Relaxed structures from a DFT study of an ordered monolayer of the alcohol C8H18O (R-OH → RO* + H*, R = octyl, H* on a surface anion) on bare anatase TiO2(101)

They can include metastable forms, forms that only their symmetry keeps from distorting, and reference structures, such as a clean host or a free molecule. Many lattices were held, and may come from another functional. Learned potentials proposed many of the starting structures, and made any amorphous part.

A slab (16 C, 36 H, 34 O and 16 Ti atoms), relaxed in rev-vdW-DF2 with the first 12 atoms held:
102
Lattice="1.8875 5.1237 0 -7.5501 0 0 0 0 42" pbc="T T F"
O -3.777 1.525 1
O -0.002 1.525 1
O -5.664 3.627 1.66
O -1.889 3.627 1.66
Ti -3.776 3.12 1.878
Ti -0.001 3.12 1.878
Ti -3.777 0.345 2.408
Ti -0.002 0.345 2.408
O -3.777 5.083 2.402
O -0.002 5.083 2.402
O -3.776 2.171 3.378
O -0.001 2.171 3.378
O -5.668 5.032 4.483
O -1.887 5.036 4.475
Ti -0.002 1.637 5.329
Ti -3.786 1.665 5.314
O -5.669 2.066 5.399
O -1.893 2.071 5.391
O -3.781 3.567 5.967
O -0.005 3.565 5.995
Ti -5.671 3.934 6.095
Ti -1.888 3.928 6.052
O -3.788 0.637 6.884
O -0.012 0.627 6.892
O -1.925 3.551 8.026
O -5.639 3.55 8.055
Ti -3.808 0.266 8.787
Ti -0.006 0.2 8.85
O -5.675 0.627 8.95
O -1.906 0.628 8.917
O -0.01 2.122 9.48
O -3.789 2.092 9.605
Ti -1.881 2.473 9.599
Ti -5.688 2.495 9.723
O -5.711 4.324 10.443
O -1.903 4.306 10.38
O -5.798 2.129 11.628
O -1.746 2.14 11.594
Ti -1.983 4.081 12.248
O -3.836 4.354 12.412
Ti -5.699 3.887 12.461
O -0.024 4.39 12.515
O -3.809 0.777 12.891
Ti -1.87 1.108 13.124
O -0.036 0.68 13.419
Ti -5.683 1.127 13.372
O -2.059 2.949 13.932
O -5.645 2.859 14.005
H -2.741 3.258 14.566
O -5.153 0.311 15.059
H -3.484 0.486 15.154
O -2.468 0.569 15.161
H -0.537 3.652 15.592
H 1.019 4.497 15.652
C -0.042 4.581 15.926
C -5.744 0.414 16.347
H -6.781 0.8 16.269
H -4.58 3.513 16.589
H -5.171 1.156 16.944
H -2.844 3.716 16.873
C -3.832 4.182 17.055
C -0.233 4.801 17.42
H -3.129 0.093 17.602
H -1.403 0.436 17.786
H -0.83 2.769 17.826
H 0.906 3.039 17.976
C -0.078 3.493 18.198
C -4.053 4.294 18.565
H -5.037 4.756 18.773
H -4.743 2.273 18.937
H -2.991 2.468 19.035
H -3.3 4.99 18.985
C -3.95 2.955 19.298
C -0.237 3.659 19.708
H -1.201 4.16 19.923
H -0.985 1.67 20.105
H 0.548 4.34 20.09
H -6.778 1.813 20.213
C -0.173 2.332 20.464
C -4.052 3.093 20.817
H -4.996 3.61 21.075
H -4.813 1.107 21.22
H -3.239 3.754 21.177
H -3.052 1.231 21.294
C -3.987 1.76 21.564
C -0.278 2.484 21.981
H -1.216 3.013 22.235
H 0.543 3.134 22.343
H -1.072 0.516 22.384
H -6.861 0.607 22.437
C -0.231 1.149 22.726
C -4.063 1.914 23.084
H -4.982 2.47 23.346
H -3.222 2.546 23.426
H -3.007 5.071 23.534
H -3.118 0.015 23.602
C -4.039 0.579 23.827
C -0.284 1.3 24.245
H -1.202 1.822 24.561
H 0.574 1.884 24.616
H -0.265 0.321 24.751
H -4.087 0.719 24.918

A slab (16 C, 36 H, 34 O and 16 Ti atoms), relaxed in rev-vdW-DF2 with the first 12 atoms held:
102
Lattice="1.8875 5.1237 0 -7.5501 0 0 0 0 42" pbc="T T F"
O -3.777 1.525 1
O -0.002 1.525 1
O -5.664 3.627 1.66
O -1.889 3.627 1.66
Ti -3.776 3.12 1.878
Ti -0.001 3.12 1.878
Ti -3.777 0.345 2.408
Ti -0.002 0.345 2.408
O -3.777 5.083 2.402
O -0.002 5.083 2.402
O -3.776 2.171 3.378
O -0.001 2.171 3.378
O -5.663 5.035 4.467
O -1.89 5.031 4.485
Ti -3.777 1.632 5.32
Ti -0.005 1.663 5.333
O -5.664 2.062 5.393
O -1.894 2.065 5.396
O -3.779 3.568 5.976
O -0.003 3.559 5.972
Ti -5.659 3.941 6.027
Ti -1.897 3.919 6.099
O -3.77 0.625 6.896
O -0.023 0.622 6.883
O -5.669 3.54 8.003
O -1.888 3.533 8.055
Ti -3.783 0.175 8.813
Ti -0.015 0.225 8.838
O -5.67 0.599 8.904
O -1.904 0.587 8.972
O -3.781 2.091 9.528
O -0.012 2.084 9.512
Ti -5.658 2.484 9.54
Ti -1.908 2.424 9.75
O -5.678 4.265 10.407
O -1.928 4.291 10.448
O -5.677 2.047 11.5
O -1.865 2.089 11.648
Ti -1.916 3.895 12.337
Ti -5.695 3.913 12.39
O -3.805 4.272 12.442
O -0.031 4.307 12.484
Ti -5.67 1.109 13.016
O 0.016 0.599 13.226
O -3.835 0.596 13.293
Ti -1.894 0.945 13.483
O -5.7 2.741 13.896
O -2.042 2.836 14.026
H -2.693 3.114 14.758
H -4.698 3.206 15.087
O -1.856 0.364 15.189
H -5.481 0.403 15.699
O -3.966 3.463 15.727
H -1.168 4.019 15.95
H -5.279 5.059 16.046
C -4.227 4.791 16.239
C -0.825 5.033 16.222
H -3.584 0.584 16.257
H 0.749 4.367 17.542
H -0.936 1.741 17.605
C -0.159 4.997 17.588
C -3.886 4.809 17.721
H -4.789 1.62 17.775
H -2.962 4.216 17.851
H -2.624 1.891 18.094
C -1.732 1.243 18.19
C -5.565 1.069 18.339
H -6.484 1.676 18.25
H -4.672 4.261 18.273
H -0.859 4.468 18.259
C -1.338 1.132 19.665
H -0.472 0.45 19.764
C -5.158 0.954 19.811
H -0.171 2.947 19.81
H -4.28 0.283 19.885
H -3.977 2.758 19.969
H -2.164 0.642 20.215
H -1.875 3.152 20.22
C -1.015 2.465 20.337
H -5.963 0.445 20.375
H -5.673 2.978 20.4
C -4.822 2.278 20.496
C -0.673 2.338 21.823
H 0.17 1.632 21.946
H 0.534 4.124 21.914
C -4.463 2.108 21.973
H -3.62 1.397 22.059
H -3.238 3.877 22.14
H -1.155 4.38 22.34
H -1.525 1.884 22.363
H -5.307 1.631 22.508
C -0.311 3.677 22.468
H -4.921 4.132 22.596
C -4.085 3.413 22.675
C 0.044 3.57 23.949
H 0.864 2.851 24.107
C -3.719 3.211 24.145
H -2.9 2.48 24.249
H 0.368 4.541 24.36
H -0.815 3.226 24.544
H -3.394 4.151 24.618
H -4.575 2.825 24.721

A slab (16 C, 36 H, 34 O and 16 Ti atoms), relaxed in rev-vdW-DF2 with the first 12 atoms held:
102
Lattice="1.8875 5.1237 0 -7.5501 0 0 0 0 42" pbc="T T F"
O -3.777 1.525 1
O -0.002 1.525 1
O -5.664 3.627 1.66
O -1.889 3.627 1.66
Ti -3.776 3.12 1.878
Ti -0.001 3.12 1.878
Ti -3.777 0.345 2.408
Ti -0.002 0.345 2.408
O -3.777 5.083 2.402
O -0.002 5.083 2.402
O -3.776 2.171 3.378
O -0.001 2.171 3.378
O -5.671 5.032 4.48
O -1.883 5.035 4.477
Ti -0.003 1.647 5.318
Ti -3.778 1.652 5.329
O -5.668 2.068 5.391
O -1.888 2.066 5.398
O -3.779 3.566 5.964
O -0.003 3.564 5.996
Ti -5.665 3.925 6.08
Ti -1.89 3.937 6.065
O -3.793 0.635 6.891
O 0.011 0.626 6.884
O -1.929 3.55 8.024
O -5.637 3.549 8.054
Ti -3.784 0.228 8.836
Ti -0.005 0.226 8.8
O -1.896 0.62 8.901
O -5.668 0.621 8.97
O -0.003 2.121 9.458
O -3.786 2.09 9.603
Ti -1.89 2.482 9.618
Ti -5.684 2.473 9.699
O -5.694 4.341 10.431
O -1.861 4.283 10.398
O -1.76 2.082 11.551
O -5.812 2.17 11.64
Ti -5.694 3.969 12.315
Ti -1.87 3.96 12.361
O -3.799 4.396 12.389
O 0.017 4.301 12.575
O -3.768 0.742 12.9
Ti -1.898 1.194 13.186
Ti -5.66 1.002 13.3
O -0.011 0.699 13.361
O -2.045 2.886 13.889
O -5.396 2.906 14.011
H -4.516 3.078 14.412
O -5.27 0.386 15.051
H -3.504 0.458 15.182
O -2.497 0.498 15.203
H -0.714 3.588 15.643
H 0.909 4.312 15.649
C -0.134 4.475 15.955
C -5.855 0.455 16.34
H -6.903 0.81 16.265
H -4.669 3.544 16.624
H -2.923 3.753 16.802
H -5.299 1.206 16.941
C -3.897 4.218 17.043
C -0.264 4.722 17.451
H -3.145 0.039 17.658
H -1.407 0.349 17.777
H -0.871 2.702 17.897
H 0.87 2.964 18.019
C -0.109 3.426 18.246
C -4.06 4.328 18.56
H -5.032 4.799 18.804
H -4.747 2.306 18.936
H -2.994 2.499 19.017
H -3.285 5.015 18.956
C -3.949 2.987 19.29
C -0.245 3.615 19.756
H -1.204 4.12 19.979
H 0.548 4.299 20.117
H -0.982 1.628 20.174
H -6.775 1.779 20.273
C -0.171 2.296 20.525
C -4.04 3.123 20.811
H -4.983 3.639 21.076
H -4.795 1.134 21.214
H -3.225 3.783 21.167
H -3.034 1.263 21.288
C -3.97 1.79 21.557
C -0.27 2.456 22.041
H -1.208 2.985 22.296
H -1.056 0.487 22.449
H 0.551 3.109 22.396
H -6.846 0.584 22.499
C -0.217 1.123 22.789
C -4.048 1.942 23.078
H -4.969 2.495 23.34
H -3.209 2.576 23.422
H -2.984 5.095 23.525
H -3.097 0.046 23.597
C -4.02 0.606 23.82
C -0.268 1.276 24.308
H -1.188 1.792 24.626
H 0.587 1.867 24.675
H -0.24 0.299 24.816
H -4.071 0.745 24.911

A slab (16 C, 36 H, 50 O and 24 Ti atoms), relaxed in rev-vdW-DF2 with the first 18 atoms held:
126
Lattice="-5.6626 -5.1237 0 5.6626 -5.1237 0 0 0 42" pbc="T T F"
O -0.002 -8.722 1
O -1.889 -3.598 1
O 1.886 -3.598 1
O -1.889 -6.62 1.66
O 1.886 -6.62 1.66
O -0.002 -1.496 1.66
Ti -0.001 -7.128 1.878
Ti -1.889 -2.004 1.878
Ti 1.886 -2.004 1.878
Ti -0.002 -9.903 2.408
O -3.777 -5.164 2.402
O -0.002 -5.164 2.402
O 3.773 -5.164 2.402
Ti -1.89 -4.779 2.408
Ti 1.885 -4.779 2.408
O -0.001 -8.077 3.378
O -1.889 -2.953 3.378
O 1.886 -2.953 3.378
O -1.889 -5.209 4.467
O 1.888 -5.213 4.476
O -0.004 -0.092 4.486
Ti -0.005 -8.62 5.329
Ti -1.889 -3.456 5.336
Ti 1.886 -3.461 5.324
O -1.89 -8.182 5.395
O 1.883 -8.179 5.394
O 0 -3.056 5.401
O -3.775 -6.683 5.974
O -0.003 -6.678 5.973
O 3.771 -6.684 5.985
Ti -1.883 -6.298 6.028
Ti 1.875 -6.313 6.045
Ti 0 -1.196 6.107
O 0 -9.62 6.9
O -1.89 -4.497 6.883
O 1.876 -4.501 6.887
O -1.89 -6.701 8.004
O 1.886 -6.711 8.038
O 0.001 -1.59 8.05
Ti -0.011 -10.087 8.848
Ti -1.883 -4.896 8.849
Ti 1.879 -4.893 8.807
O -3.784 -4.527 8.944
O 0.001 -4.528 8.947
O 3.768 -4.519 8.915
O -0.001 -8.156 9.534
Ti -1.881 -7.749 9.543
O -1.891 -3.039 9.526
O 1.883 -3.031 9.519
Ti 1.872 -7.789 9.603
Ti 0.001 -2.68 9.759
O -1.881 -5.971 10.409
O 1.879 -5.964 10.43
O -0.04 -0.847 10.446
O -1.901 -8.172 11.496
O 1.932 -8.181 11.599
O -0.017 -3.074 11.631
Ti 1.839 -6.283 12.314
Ti -1.865 -6.33 12.425
O -3.779 -5.932 12.415
Ti -0.059 -1.31 12.428
O 3.731 -6.039 12.543
O -0.02 -5.918 12.474
Ti 3.775 -4.001 12.999
O -0.048 -9.635 13.149
Ti -3.797 -4.137 13.105
O 1.915 -4.496 13.171
O -1.922 -4.5 13.33
Ti 0.007 -4.06 13.528
O -1.854 -7.512 13.893
O 1.656 -7.468 13.999
O 0.093 -2.254 14.02
H 0.822 -7.312 14.489
H -4.597 -5.881 14.97
O -4.129 -5.021 15.133
O 0.259 -4.761 15.195
H 2.078 -5.67 15.531
H 2.397 -3.181 15.712
H -2.266 -5.739 15.775
H -2.207 -3.264 15.963
C 1.345 -5.031 16.065
C -3.136 -5.198 16.184
C 2.052 -3.779 16.574
C -2.719 -3.853 16.745
H 0.96 -5.625 16.919
H 3.918 -4.838 16.907
H -3.603 -5.816 16.971
H -1.157 -7.56 17.115
H -3.616 -3.282 17.052
H 1.339 -3.152 17.137
C 3.24 -4.159 17.464
H -0.982 -4.764 17.633
H -0.62 -2.27 17.647
C -1.783 -4.066 17.935
C -1.619 -8.084 17.974
H 2.874 -4.743 18.331
H -2.307 -7.355 18.446
H 0.157 -9.2 18.525
C -1.14 -2.79 18.476
H 0.787 -6.786 18.715
H -2.336 -4.572 18.751
H -1.92 -2.09 18.832
C -0.542 -8.475 18.988
H 1.129 -1.382 19.232
H 0.562 -3.865 19.253
C 0.242 -7.284 19.541
C -0.149 -3.09 19.602
H -1.021 -9.013 19.83
H -0.467 -6.53 19.934
C 0.644 -1.881 20.096
H 1.957 -8.397 20.242
H 2.549 -5.929 20.418
H -0.691 -3.546 20.455
H -0.045 -1.13 20.529
C 1.236 -7.66 20.64
H 2.391 -3.007 20.679
H -2.628 -5.678 20.782
C 1.713 -2.256 21.125
C 1.985 -6.454 21.207
H 0.693 -8.176 21.454
C -3.137 -6.184 21.62
H 1.286 -5.726 21.65
H 2.703 -6.751 21.988
H 1.229 -2.757 21.984
H -3.783 -5.438 22.111
H -2.364 -6.489 22.344

A slab (16 C, 36 H, 50 O and 24 Ti atoms), relaxed in rev-vdW-DF2 with the first 18 atoms held:
126
Lattice="-9.4376 5.1237 0 -1.8875 -5.1237 0 0 0 42" pbc="T T F"
O -1.889 -3.598 1
O -7.552 1.525 1
O -3.777 1.525 1
O -7.552 -1.496 1.66
O -3.777 -1.496 1.66
O -9.44 3.627 1.66
Ti -5.664 -2.004 1.878
Ti -1.889 -2.004 1.878
Ti -7.551 3.12 1.878
Ti -1.89 -4.779 2.408
O -9.439 -0.04 2.402
O -5.664 -0.04 2.402
O -1.889 -0.04 2.402
Ti -7.552 0.345 2.408
Ti -3.777 0.345 2.408
O -5.664 -2.953 3.378
O -1.889 -2.953 3.378
O -7.552 2.171 3.378
O -7.551 -0.087 4.469
O -3.777 -0.093 4.486
O -9.443 5.032 4.487
Ti -1.894 -3.483 5.312
Ti -3.778 1.636 5.317
Ti -7.553 1.665 5.336
O -3.778 -3.06 5.4
O -9.446 2.068 5.399
O -5.662 2.067 5.392
O -5.664 -1.557 5.981
O -1.892 -1.56 5.985
Ti -7.545 -1.176 6.034
O -7.554 3.564 5.978
Ti -3.779 -1.207 6.102
Ti -9.449 3.917 6.099
O -1.895 -4.489 6.896
O -7.565 0.631 6.882
O -3.767 0.629 6.894
O -7.556 -1.568 8.006
O -3.767 -1.58 8.063
O -9.445 3.551 8.062
Ti -1.894 -4.901 8.793
Ti -7.555 0.24 8.85
Ti -3.779 0.203 8.802
O -5.663 0.618 8.906
O -9.451 0.623 8.96
O -1.892 0.616 8.961
O -5.664 -3.017 9.524
O -7.558 2.102 9.525
O -1.893 -3.022 9.581
Ti -5.654 2.509 9.554
Ti -3.785 -2.688 9.749
Ti -9.451 2.451 9.74
O -7.561 -0.832 10.403
O -3.789 -0.807 10.443
O -9.462 4.328 10.429
O -5.667 2.083 11.502
O -3.803 -3.005 11.667
O -9.401 2.166 11.669
Ti -3.811 -1.194 12.303
Ti -9.442 4.005 12.29
Ti -7.556 -1.186 12.428
O -5.684 -0.822 12.415
O -1.921 -0.781 12.49
O -9.443 -0.736 12.457
Ti -5.681 1.155 13.026
O -1.908 -4.442 13.215
O -7.512 0.631 13.242
O -3.853 0.599 13.313
Ti -9.471 1.018 13.415
Ti -1.935 0.939 13.476
O -5.678 2.776 13.9
O -3.887 -2.271 14.028
O -9.417 2.937 13.988
H -4.308 -1.992 14.859
H -9.46 3.32 14.883
O -1.939 0.388 15.203
O -9.351 0.584 15.193
H -7.676 1.738 15.617
H -7.199 -0.8 15.66
H -2.013 -2.169 15.841
H -3.731 -0.311 15.943
C -8.324 0.981 16.1
C -2.675 -0.167 16.265
C -7.484 -0.213 16.551
C -2.045 -1.486 16.708
H -0.999 -1.275 17.005
H -6.553 0.178 17.003
H -8.806 1.458 16.978
H -2.696 0.552 17.109
H -5.277 2.159 17.141
H -7.26 3.653 17.123
H -1.949 -4.122 17.457
H -3.81 -2.422 17.558
C -8.197 -1.109 17.56
C -2.775 -2.167 17.866
C -5.46 2.824 18.008
C -2.046 -3.434 18.32
H -6.351 -1.936 18.329
H -8.475 -0.506 18.447
H -10.449 1.962 18.608
H -2.873 -1.468 18.717
H -5.089 0.154 18.755
H -7.101 1.687 18.849
H -9.347 4.166 19.076
H -1.85 0.671 19.217
C -6.093 2.033 19.153
C -2.706 -4.16 19.493
C -5.264 0.834 19.612
H -4.262 1.182 19.933
C -9.479 4.848 19.939
H -6.258 2.711 20.013
H -10.344 0.024 20.242
H -2.807 -3.467 20.35
H -4.922 -1.852 20.362
H -6.919 -0.286 20.431
H -9.17 2.17 20.699
H -1.715 -1.355 20.777
C -5.915 0.05 20.752
C -0.703 -1.037 21.088
C -5.086 -1.154 21.199
C -9.334 2.868 21.537
H -4.095 -0.838 21.566
H -6.082 0.728 21.61
H -0.849 -0.351 21.943
H -8.341 3.167 21.912
H -5.581 -1.713 22.01
H -9.845 2.315 22.341

A slab (16 C, 36 H, 50 O and 24 Ti atoms), relaxed in rev-vdW-DF2 with the first 18 atoms held:
126
Lattice="-9.4376 5.1237 0 -1.8875 -5.1237 0 0 0 42" pbc="T T F"
O -1.889 -3.598 1
O -7.552 1.525 1
O -3.777 1.525 1
O -7.552 -1.496 1.66
O -3.777 -1.496 1.66
O -9.44 3.627 1.66
Ti -5.664 -2.004 1.878
Ti -1.889 -2.004 1.878
Ti -7.551 3.12 1.878
Ti -1.89 -4.779 2.408
O -9.439 -0.04 2.402
O -5.664 -0.04 2.402
O -1.889 -0.04 2.402
Ti -7.552 0.345 2.408
Ti -3.777 0.345 2.408
O -5.664 -2.953 3.378
O -1.889 -2.953 3.378
O -7.552 2.171 3.378
O -7.552 -0.09 4.469
O -3.778 -0.094 4.485
O -9.441 5.035 4.467
Ti -1.902 -3.456 5.333
Ti -3.775 1.617 5.331
Ti -7.555 1.665 5.333
O -3.781 -3.064 5.402
O -9.442 2.065 5.389
O -5.666 2.063 5.39
O -5.668 -1.557 5.976
O -1.893 -1.562 5.972
Ti -7.539 -1.186 6.019
O -7.554 3.562 5.972
Ti -9.443 3.946 6.023
Ti -3.791 -1.199 6.113
O -1.902 -4.506 6.885
O -7.554 0.616 6.885
O -3.782 0.62 6.902
O -7.552 -1.597 8.015
O -3.777 -1.603 8.046
O -9.449 3.531 8.004
Ti -1.92 -4.905 8.837
Ti -7.569 0.211 8.825
Ti -3.773 0.129 8.861
O -9.448 0.583 8.908
O -5.674 0.579 8.927
O -1.9 0.561 8.967
O -1.9 -3.05 9.51
O -5.672 -3.048 9.528
O -7.558 2.072 9.502
Ti -9.447 2.48 9.537
Ti -5.643 2.451 9.536
Ti -3.801 -2.698 9.778
O -7.577 -0.872 10.433
O -9.437 4.241 10.419
O -3.812 -0.867 10.455
O -9.46 1.995 11.498
O -5.665 2.014 11.53
O -3.772 -3.104 11.62
Ti -7.614 -1.239 12.352
Ti -9.515 3.888 12.398
Ti -3.777 -1.349 12.479
O -9.449 -0.911 12.467
O -5.713 -0.897 12.473
O -1.905 -0.877 12.502
Ti -5.64 0.982 12.989
Ti -9.453 1.075 13.015
O -3.847 0.589 13.248
O -1.857 -4.579 13.255
O -7.582 0.521 13.292
Ti -1.892 0.984 13.52
O -9.436 2.693 13.894
O -3.837 -2.343 13.998
O -5.763 2.647 13.983
H -6.455 2.861 14.732
H -8.36 3.016 15.079
O -1.981 0.404 15.226
O -7.587 3.075 15.724
H -4.431 -0.519 15.894
H -9.623 1.18 16.009
H -3.307 1.72 16.112
C -2.766 0.781 16.346
H -7.16 1.093 16.27
C -3.743 -0.322 16.736
C -7.715 1.972 16.658
H -3.18 -1.261 16.89
C -9.168 1.607 16.921
H -9.735 2.531 17.14
H -2.079 0.995 17.188
H -9.314 4.909 17.35
H -6.257 -1.206 17.645
H -7.219 2.297 17.589
H -8.753 -0.31 17.836
H -5.069 0.997 17.836
C -4.523 0.047 17.998
C -9.335 0.604 18.061
C -10.802 0.23 18.281
C -5.504 -1.037 18.442
H -1.949 -3.97 18.455
H -4.961 -1.995 18.552
H -1.583 -1.527 18.757
H -3.812 0.247 18.822
H -8.915 1.025 18.995
H -8.544 3.47 19.28
H -5.992 3.073 19.474
C -9.129 4.394 19.451
H -6.786 0.235 19.636
C -1.158 -1.094 19.684
C -6.209 -0.702 19.756
H -1.735 -0.17 19.88
H -3.287 -2.85 20.154
C -7.132 -1.811 20.257
H -10.605 -0.281 20.376
H -4.656 2.386 20.404
H -5.447 -0.488 20.53
H -10.226 2.13 20.645
C -1.367 -2.072 20.841
C -2.837 -2.425 21.067
H -3.421 -1.529 21.336
H -7.631 2.264 21.302
H -8.462 -0.547 21.398
C -7.861 -1.462 21.554
H -0.941 -1.639 21.765
H -2.96 -3.161 21.877
C -6.871 2.531 22.055
H -7.117 -1.205 22.331
H -6.284 1.622 22.265
H -7.402 2.809 22.979

A slab (8 C, 18 H, 33 O and 16 Ti atoms), relaxed in rev-vdW-DF2 with the first 12 atoms held:
75
Lattice="1.8875 5.1237 0 -7.5501 0 0 0 0 42" pbc="T T F"
O -3.777 1.525 1
O -0.002 1.525 1
O -5.664 3.627 1.66
O -1.889 3.627 1.66
Ti -3.776 3.12 1.878
Ti -0.001 3.12 1.878
Ti -3.777 0.345 2.408
Ti -0.002 0.345 2.408
O -3.777 5.083 2.402
O -0.002 5.083 2.402
O -3.776 2.171 3.378
O -0.001 2.171 3.378
O -5.664 5.034 4.468
O -1.891 5.031 4.477
Ti -3.779 1.648 5.334
Ti -0.006 1.66 5.337
O -5.666 2.064 5.394
O -1.893 2.066 5.393
O -3.78 3.565 5.977
O -0.005 3.563 5.973
Ti -5.664 3.947 6.03
Ti -1.894 3.939 6.056
O -3.773 0.613 6.892
O -0.015 0.618 6.885
O -5.674 3.529 8.005
O -1.896 3.515 8.034
Ti -3.784 0.177 8.852
Ti -0.014 0.202 8.857
O -5.671 0.587 8.906
O -1.9 0.574 8.945
O -3.784 2.071 9.517
O -0.015 2.074 9.519
Ti -5.667 2.478 9.548
Ti -1.904 2.463 9.629
O -5.657 4.245 10.415
O -1.912 4.243 10.433
O -5.68 2.004 11.496
O -1.907 2.005 11.601
Ti -1.886 3.847 12.438
Ti -5.691 3.859 12.442
O -0.01 4.269 12.439
O -3.785 4.221 12.479
Ti -5.669 1.066 13.008
Ti -1.898 1.089 13.222
O -3.804 0.579 13.251
O 0.003 0.55 13.269
O -5.704 2.676 13.895
O -1.813 2.766 13.98
H -0.785 4.446 15.082
O -2.092 0.107 15.225
H 0.183 1.422 15.533
H 1.478 4.055 15.616
C 0.889 4.841 16.115
C -0.126 0.908 16.458
H -5.053 1.962 16.57
H -4.053 4.753 16.647
H 0.432 4.415 17.027
H -0.696 1.643 17.053
C -6.439 0.432 17.227
C -5.419 1.533 17.522
H -2.793 2.51 17.72
H -3.743 0.197 17.798
H -5.914 2.36 18.068
H -4.866 5.086 18.18
C -4.235 1.025 18.345
C -3.201 2.103 18.667
H -0.595 3.104 18.931
H -1.56 0.745 19.054
H -3.7 2.953 19.172
H -4.612 0.586 19.29
C -2.054 1.602 19.548
C -1.022 2.686 19.859
H -1.479 3.522 20.412
H -2.47 1.205 20.492
H -0.188 2.296 20.464

A slab (8 C, 18 H, 33 O and 16 Ti atoms), relaxed in rev-vdW-DF2 with the first 12 atoms held:
75
Lattice="1.8875 5.1237 0 -7.5501 0 0 0 0 42" pbc="T T F"
O -3.777 1.525 1
O -0.002 1.525 1
O -5.664 3.627 1.66
O -1.889 3.627 1.66
Ti -3.776 3.12 1.878
Ti -0.001 3.12 1.878
Ti -3.777 0.345 2.408
Ti -0.002 0.345 2.408
O -3.777 5.083 2.402
O -0.002 5.083 2.402
O -3.776 2.171 3.378
O -0.001 2.171 3.378
O -5.664 5.033 4.468
O -1.887 5.032 4.476
Ti -3.776 1.65 5.335
Ti -0.001 1.66 5.338
O -5.663 2.063 5.394
O -1.89 2.065 5.394
O -3.777 3.565 5.972
O -0.001 3.562 5.978
Ti -5.662 3.949 6.03
Ti -1.891 3.941 6.052
O -3.772 0.613 6.891
O -0.009 0.614 6.886
O -5.662 3.525 8.01
O -1.9 3.514 8.028
Ti -3.782 0.175 8.854
Ti -0.007 0.194 8.861
O -5.666 0.58 8.917
O -1.895 0.566 8.937
O -3.781 2.064 9.528
O -0.008 2.073 9.496
Ti -5.664 2.478 9.554
Ti -1.898 2.456 9.613
O -5.656 4.241 10.425
O -1.9 4.233 10.431
O -5.709 2.002 11.507
O -1.869 1.986 11.568
Ti -1.881 3.829 12.43
Ti -5.673 3.832 12.467
O -3.78 4.193 12.495
O 0.001 4.234 12.482
Ti -5.671 1.052 13.012
O -3.801 0.582 13.165
Ti -1.878 1.058 13.171
O 0.012 0.528 13.277
O -5.683 2.65 13.924
O -1.84 2.724 13.949
O -2.071 0.188 15.236
H -0.267 4.334 15.179
H -2.75 4.48 15.349
H -3.518 1.622 15.586
C -3.14 0.718 16.088
C -2.359 4.83 16.319
H -5.016 4.028 16.406
H -5.823 1.152 16.669
H -1.937 3.932 16.81
H -2.672 1.022 17.041
C -5.394 0.26 17.166
C -4.605 4.34 17.386
H 0.312 3.429 17.602
H -0.545 0.599 17.818
H -4.156 3.434 17.838
H -5.01 0.605 18.146
C -5.737 4.836 18.284
C 0.75 3.772 18.561
H -1.872 2.801 18.839
H -6.315 2.879 19.001
H -2.749 0.008 19.06
H -7.202 0.059 19.248
C -0.368 4.242 19.494
C -1.411 3.161 19.775
H -0.955 2.288 20.27
H -2.22 3.532 20.423
H 0.077 4.582 20.448

A slab (8 C, 18 H, 33 O and 16 Ti atoms), relaxed in rev-vdW-DF2 with the first 12 atoms held:
75
Lattice="1.8875 5.1237 0 -7.5501 0 0 0 0 42" pbc="T T F"
O -3.777 1.525 1
O -0.002 1.525 1
O -5.664 3.627 1.66
O -1.889 3.627 1.66
Ti -3.776 3.12 1.878
Ti -0.001 3.12 1.878
Ti -3.777 0.345 2.408
Ti -0.002 0.345 2.408
O -3.777 5.083 2.402
O -0.002 5.083 2.402
O -3.776 2.171 3.378
O -0.001 2.171 3.378
O -5.667 5.032 4.485
O -1.888 5.036 4.469
Ti -0.003 1.64 5.317
Ti -3.777 1.662 5.337
O -5.669 2.068 5.396
O -1.887 2.065 5.395
O -3.778 3.563 5.976
O -0.003 3.569 5.98
Ti -1.886 3.947 6.035
Ti -5.671 3.921 6.092
O -3.793 0.627 6.884
O 0.009 0.626 6.893
O -1.899 3.546 8.008
O -5.667 3.537 8.058
Ti -0.007 0.195 8.801
Ti -3.783 0.223 8.855
O -1.89 0.606 8.909
O -5.675 0.604 8.964
O -3.787 2.089 9.53
O -0.003 2.102 9.524
Ti -1.886 2.497 9.556
Ti -5.68 2.435 9.732
O -5.663 4.303 10.438
O -1.9 4.275 10.408
O -1.895 2.052 11.496
O -5.676 2.107 11.673
Ti -5.67 3.922 12.308
Ti -1.883 3.91 12.436
O -0.008 4.272 12.421
O -3.789 4.341 12.48
Ti -1.909 1.123 13.019
O -3.744 0.605 13.242
O -0.058 0.592 13.296
Ti -5.717 0.952 13.442
O -1.907 2.743 13.882
O -5.641 2.865 14.021
H -5.423 3.234 14.897
O -5.578 0.492 15.209
H -3.697 1.199 15.668
H -2.761 3.334 16.088
C -4.655 0.973 16.178
H -1.115 3.914 16.174
H -1.782 0.969 16.649
H -5.045 1.925 16.594
H -0.18 1.679 16.787
C -2.022 3.754 16.79
H -5.183 4.308 17.252
C -2.523 5.099 17.304
C -1.093 1.448 17.37
H 0.711 3.739 17.446
C -1.721 2.742 17.893
H -3.441 4.969 17.9
H -3.664 0.427 17.983
C -5.998 4.199 17.992
H -2.655 2.502 18.438
C -0.754 0.461 18.486
H -1.049 3.195 18.647
H -5.29 2.281 18.801
H 0.053 0.885 19.115
C -5.561 3.292 19.142
H -1.627 0.349 19.159
H -4.687 3.713 19.667
H -6.369 3.187 19.884
